Relaxed structures from a DFT study of these cases:
- the reaction O-H* + Hf(MeCp)2Me(OMe) → O-Hf(MeCp)2Me* + MeOH (Hf(MeCp)2Me(OMe) = methoxo(methyl)bis(methylcyclopentadienyl)hafnium) at a full inhibitor layer of acetic acid (bound by AcOH + OH* → C2H3O2* + H2O; 3.4 per nm²), less one molecule per cell, on amorphous SiO2 with 4.1 OH per nm²
- the reaction O-H* + Hf(MeCp)2Me(OMe) → O-Hf(MeCp)2(OMe)* + CH4 (Hf(MeCp)2Me(OMe) = methoxo(methyl)bis(methylcyclopentadienyl)hafnium) at a full inhibitor layer of acetic acid (bound by AcOH + OH* → C2H3O2* + H2O; 3.4 per nm²), less one molecule per cell, on amorphous SiO2 with 4.1 OH per nm²
- methoxo(methyl)bis(methylcyclopentadienyl)hafnium adsorbed on a full inhibitor layer of acetic acid (bound by AcOH + OH* → C2H3O2* + H2O; 3.4 per nm²), less one molecule per cell, on amorphous SiO2 with 4.1 OH per nm²
- the reaction [C2H3O2]* + Hf(MeCp)2Me(OMe) → Me* + [C2H3O2]Hf(MeCp)2(OMe) (Hf(MeCp)2Me(OMe) = methoxo(methyl)bis(methylcyclopentadienyl)hafnium) at a full inhibitor layer of acetic acid (bound by AcOH + OH* → C2H3O2* + H2O; 3.4 per nm²), less one molecule per cell, on amorphous SiO2 with 4.1 OH per nm²
- the reaction O-H* + Hf(MeCp)2Me(OMe) → O-Hf(MeCp)2Me* + MeOH (Hf(MeCp)2Me(OMe) = methoxo(methyl)bis(methylcyclopentadienyl)hafnium) at a full inhibitor layer of acetic acid (bound by AcOH + OH* → C2H3O2* + H2O; 3.4 per nm²) on amorphous SiO2 with 4.1 OH per nm²
- the reaction O-H* + Hf(MeCp)2Me(OMe) → O-Hf(MeCp)2(OMe)* + CH4 (Hf(MeCp)2Me(OMe) = methoxo(methyl)bis(methylcyclopentadienyl)hafnium) at a full inhibitor layer of acetic acid (bound by AcOH + OH* → C2H3O2* + H2O; 3.4 per nm²) on amorphous SiO2 with 4.1 OH per nm²
- the reaction [C2H3O2]* + Hf(MeCp)2Me(OMe) → Me* + [C2H3O2]Hf(MeCp)2(OMe) (Hf(MeCp)2Me(OMe) = methoxo(methyl)bis(methylcyclopentadienyl)hafnium) at a full inhibitor layer of acetic acid (bound by AcOH + OH* → C2H3O2* + H2O; 3.4 per nm²) on amorphous SiO2 with 4.1 OH per nm²
- methoxo(methyl)bis(methylcyclopentadienyl)hafnium adsorbed on a full inhibitor layer of acetic acid (bound by AcOH + OH* → C2H3O2* + H2O; 3.4 per nm²) on amorphous SiO2 with 4.1 OH per nm²

They can include metastable forms and reference structures, such as a clean host or a free molecule. Learned potentials proposed many of the starting structures, and made any amorphous part.

A slab (C22H40HfO65Si29), relaxed in r2SCAN+rVV10 with the first 34 atoms held:
157
Lattice="12.0481 0 0 -0.1842 12.0409 0 0 0 30" pbc="T T F"
H 6.495 8.504 6
H 1.397 2.37 6.221
H 5.891 4.253 6.189
H 11.44 11.547 6.236
O 0.269 11.591 6.618
O 0.771 2.226 6.933
O 8.161 3.645 7.092
H 10.633 4.226 7.212
Si 6.606 3.958 7.436
Si 6.571 8.685 7.449
Si 0.771 0.764 7.654
O 7.192 10.182 7.744
H 2.94 4.14 7.884
Si 9.444 3.98 8.027
O 5.941 2.668 8.148
O 7.549 7.546 8.092
O 5.076 8.57 8.086
O 2.237 0.405 8.21
O 6.488 5.182 8.481
O 9.145 0.083 8.704
O 11.695 0.874 8.784
O 9.067 5.368 8.81
O 3.884 10.753 8.875
O 9.703 2.679 8.951
Si 7.654 6.183 8.968
Si 7.948 10.878 9.001
Si 3.326 0.06 9.346
Si 10.2 1.178 9.301
Si 4.285 9.267 9.312
O 8.806 9.659 9.647
O 2.968 8.441 9.835
O 6.863 11.426 10.101
O 5.329 9.28 10.562
O 2.308 11.819 10.685
Si 3.002 4.303 9.328
O 3.021 5.897 9.464
O 4.473 1.162 9.662
Si 5.354 2.52 9.663
O 4.364 3.742 9.989
O 1.782 3.614 10.147
O 7.299 6.473 10.511
Si 2.859 7.024 10.578
O 6.515 2.658 10.801
O 10.32 1.087 10.904
Si 9.205 9.479 11.212
O 1.42 6.792 11.286
O 10.697 9.999 11.455
O 11.719 3.259 11.556
O 4.139 7.038 11.588
Si 1.285 3.316 11.662
O 9.011 7.969 11.735
Si 7.103 11.477 11.715
O 9.031 3.165 11.771
Si 10.44 2.348 11.927
Si 7.672 7.085 11.95
Si 4.976 8.406 11.927
Si 7.586 2.459 11.999
Si 1.997 0.294 12.127
O 7.885 0.879 12.069
O 8.203 10.381 12.092
O 1.969 1.93 12.2
O 0.303 11.841 12.311
O 6.413 7.956 12.525
O 1.679 4.571 12.648
Si 1.151 6.12 12.74
Si 11.45 10.59 12.753
O 5.878 11.25 12.758
O 3.987 9.25 12.887
O 7.976 5.903 12.993
O 0.326 9.36 13.242
O 11.673 6.157 13.286
O 2.716 11.603 13.259
O 10.73 1.788 13.405
O 7.081 2.825 13.511
H 5.474 5.226 13.741
O 1.914 7.152 13.757
O 10.411 11.194 13.856
Si 3.334 10.269 13.968
Si 1.122 8.473 14.341
H 4.199 6.293 14.417
Si 5.886 11.343 14.401
Si 10.298 0.642 14.458
O 9.232 4.206 14.543
Si 8.536 5.654 14.488
C 5.052 5.66 14.647
H 2.349 2.713 14.667
O 6.143 0.845 14.848
O 8.727 0.945 14.751
Si 7.395 1.855 14.789
Si 11.26 6.486 14.862
O 9.657 6.77 14.871
O 2.258 9.478 14.895
O 7.138 10.419 14.933
O 4.499 10.765 14.956
H 4.707 4.833 15.277
O -0.019 7.875 15.325
H 9.48 3.811 15.407
H 11.791 4.162 15.432
C 6.082 6.438 15.398
H 3.362 1.515 15.489
C 2.419 2.069 15.54
O 7.285 5.775 15.533
H 1.609 1.339 15.559
H 9.404 9.488 15.681
O 11.155 0.729 15.822
O 5.918 7.505 15.917
C 11.795 5.117 15.962
O 7.394 2.639 16.248
C 7.593 10.47 16.219
H 0.759 5.295 16.329
H 10.93 1.451 16.421
H 2.961 6.555 16.495
H 8.194 8.476 16.45
C 8.657 9.465 16.474
C 2.419 2.876 16.791
O 9.537 2.916 16.831
O 2.707 4.115 16.772
H 11.135 5.026 16.825
O 7.15 11.26 17.016
C 8.397 2.609 17.146
H 1.981 7.772 17.342
C 2.823 7.078 17.449
H 9.113 9.642 17.444
H 5.491 4.582 17.52
H 3.723 7.673 17.635
O 2.179 2.349 17.914
H 4.772 2.086 18.228
H 11.866 6.584 18.366
H 7.552 1.202 18.458
C 8.007 2.194 18.511
C 5.157 4.27 18.499
O 2.573 6.186 18.495
H 11.585 3.717 18.557
H 5.584 6.957 18.693
H 7.243 2.874 18.893
C 4.779 2.953 18.871
Hf 2.646 4.304 19.024
H 8.878 2.191 19.16
C 0.161 3.949 19.409
C 11.918 6.538 19.453
C 5.025 5.114 19.622
C 5.374 6.561 19.686
H 10.909 6.694 19.847
H 0.498 7.363 19.786
C 0.414 5.237 19.933
H 0.823 1.924 20.071
H 4.565 7.15 20.121
C 0.814 2.99 20.234
C 4.395 2.977 20.221
H 6.267 6.708 20.3
C 4.514 4.321 20.678
H 4.039 2.134 20.793
C 1.298 5.074 21.025
C 1.511 3.684 21.23
H 1.707 5.879 21.618
H 4.3 4.673 21.676
H 2.124 3.245 22.001

A slab (C7H20O62Si29), relaxed in r2SCAN+rVV10 with the first 34 atoms held:
118
Lattice="12.0481 0 0 -0.1842 12.0409 0 0 0 30" pbc="T T F"
H 6.495 8.504 6
H 1.397 2.37 6.221
H 5.891 4.253 6.189
H 11.44 11.547 6.235
O 0.269 11.591 6.618
O 0.771 2.226 6.933
O 8.161 3.645 7.092
H 10.633 4.226 7.212
Si 6.606 3.958 7.436
Si 6.571 8.685 7.449
Si 0.771 0.764 7.654
O 7.192 10.182 7.744
H 2.94 4.14 7.884
Si 9.444 3.98 8.027
O 5.941 2.668 8.148
O 7.549 7.546 8.092
O 5.076 8.57 8.086
O 2.237 0.405 8.21
O 6.488 5.182 8.481
O 9.145 0.083 8.704
O 11.695 0.874 8.784
O 9.067 5.368 8.81
O 3.884 10.753 8.875
O 9.703 2.679 8.951
Si 7.654 6.183 8.968
Si 7.948 10.878 9.001
Si 3.326 0.06 9.346
Si 10.2 1.178 9.301
Si 4.285 9.267 9.312
O 8.806 9.659 9.647
O 2.968 8.441 9.835
O 6.863 11.426 10.101
O 5.329 9.28 10.562
O 2.308 11.819 10.685
Si 3 4.3 9.329
O 3.009 5.895 9.462
O 4.471 1.164 9.661
Si 5.35 2.522 9.654
O 4.366 3.746 9.988
O 1.79 3.6 10.15
O 7.32 6.458 10.521
Si 2.854 7.024 10.576
O 6.535 2.66 10.76
O 10.324 1.093 10.906
Si 9.205 9.491 11.216
O 1.41 6.796 11.28
O 10.687 10.028 11.485
O 11.731 3.263 11.561
O 4.139 7.031 11.581
Si 1.299 3.311 11.671
O 9.02 7.978 11.735
Si 7.099 11.482 11.712
O 9.037 3.174 11.764
Si 10.447 2.357 11.926
Si 4.979 8.398 11.924
Si 7.587 2.471 11.967
Si 7.69 7.083 11.957
Si 2.004 0.289 12.135
O 7.876 0.888 12.07
O 8.195 10.385 12.094
O 1.975 1.925 12.215
O 0.313 11.834 12.346
O 6.416 7.942 12.519
O 1.701 4.577 12.64
Si 1.159 6.121 12.737
O 5.868 11.239 12.739
Si 11.42 10.618 12.799
O 3.99 9.237 12.885
O 8.021 5.928 13.027
O 11.694 6.126 13.324
O 0.245 9.365 13.326
O 2.736 11.595 13.254
O 10.722 1.817 13.411
O 7.033 2.873 13.446
H 5.476 5.246 13.726
O 1.918 7.171 13.737
O 10.377 11.255 13.884
Si 3.345 10.261 13.966
Si 1.119 8.472 14.36
Si 5.877 11.36 14.379
Si 10.244 0.705 14.48
Si 8.542 5.684 14.537
O 9.157 4.196 14.641
H 4.12 6.042 14.575
Si 7.317 1.915 14.735
C 5.082 5.552 14.697
O 6.094 0.872 14.775
O 8.677 1.051 14.75
Si 11.316 6.44 14.913
O 9.717 6.732 14.945
O 2.26 9.482 14.89
O 7.151 10.482 14.933
O 4.515 10.745 14.952
H 4.977 4.641 15.29
C 6.045 6.469 15.378
O 0.046 7.818 15.384
H 9.353 3.826 15.525
H 11.683 4.085 15.528
O 7.295 5.914 15.565
H 9.379 9.485 15.713
O 5.801 7.563 15.795
O 11.045 0.815 15.876
C 11.885 5.055 15.985
O 7.166 2.758 16.147
H 0.916 5.138 16.136
C 7.613 10.556 16.216
H 10.703 1.465 16.5
H 8.116 8.535 16.473
C 8.623 9.502 16.497
O 9.213 2.942 17.037
H 11.412 5.081 16.968
O 7.22 11.397 16.986
C 8.015 2.769 17.185
H 9.077 9.668 17.47
H 6.985 1.526 18.513
C 7.342 2.559 18.492
H 6.469 3.206 18.566
H 8.031 2.735 19.312

A molecule (C15H20HfO3), relaxed in r2SCAN+rVV10:
39
C15H20HfO3
C -1.232 -1.625 -3.608
C -0.816 -1.212 -2.233
O -0.37 -0.037 -2.028
O -0.892 -1.997 -1.251
H -1.608 -2.644 -3.611
H -0.378 -1.539 -4.282
H -1.996 -0.939 -3.974
Hf -0.073 -0.328 0.156
C 1.694 -1.046 1.772
C 2.399 -0.207 0.879
C 3.056 1.085 1.226
C 2.381 -0.837 -0.387
C 1.721 -2.085 -0.26
C 1.289 -2.217 1.071
H 1.537 -0.844 2.821
H 3.35 1.631 0.331
H 3.957 0.904 1.818
H 2.392 1.728 1.805
H 2.811 -0.436 -1.293
H 1.538 -2.791 -1.053
H 0.735 -3.049 1.479
C -1.315 0.539 2.161
C -2.095 0.97 1.06
C -2.342 2.38 0.654
C -2.581 -0.19 0.42
C -2.171 -1.329 1.164
C -1.393 -0.878 2.241
H -0.774 1.188 2.835
H -3.199 2.788 1.197
H -2.557 2.451 -0.413
H -1.472 2.999 0.865
H -3.183 -0.204 -0.478
H -2.369 -2.357 0.905
H -0.919 -1.499 2.985
C 0.996 2.345 -1.025
O 0.385 1.583 -0.028
H 1.82 1.813 -1.52
H 1.399 3.268 -0.593
H 0.276 2.616 -1.806
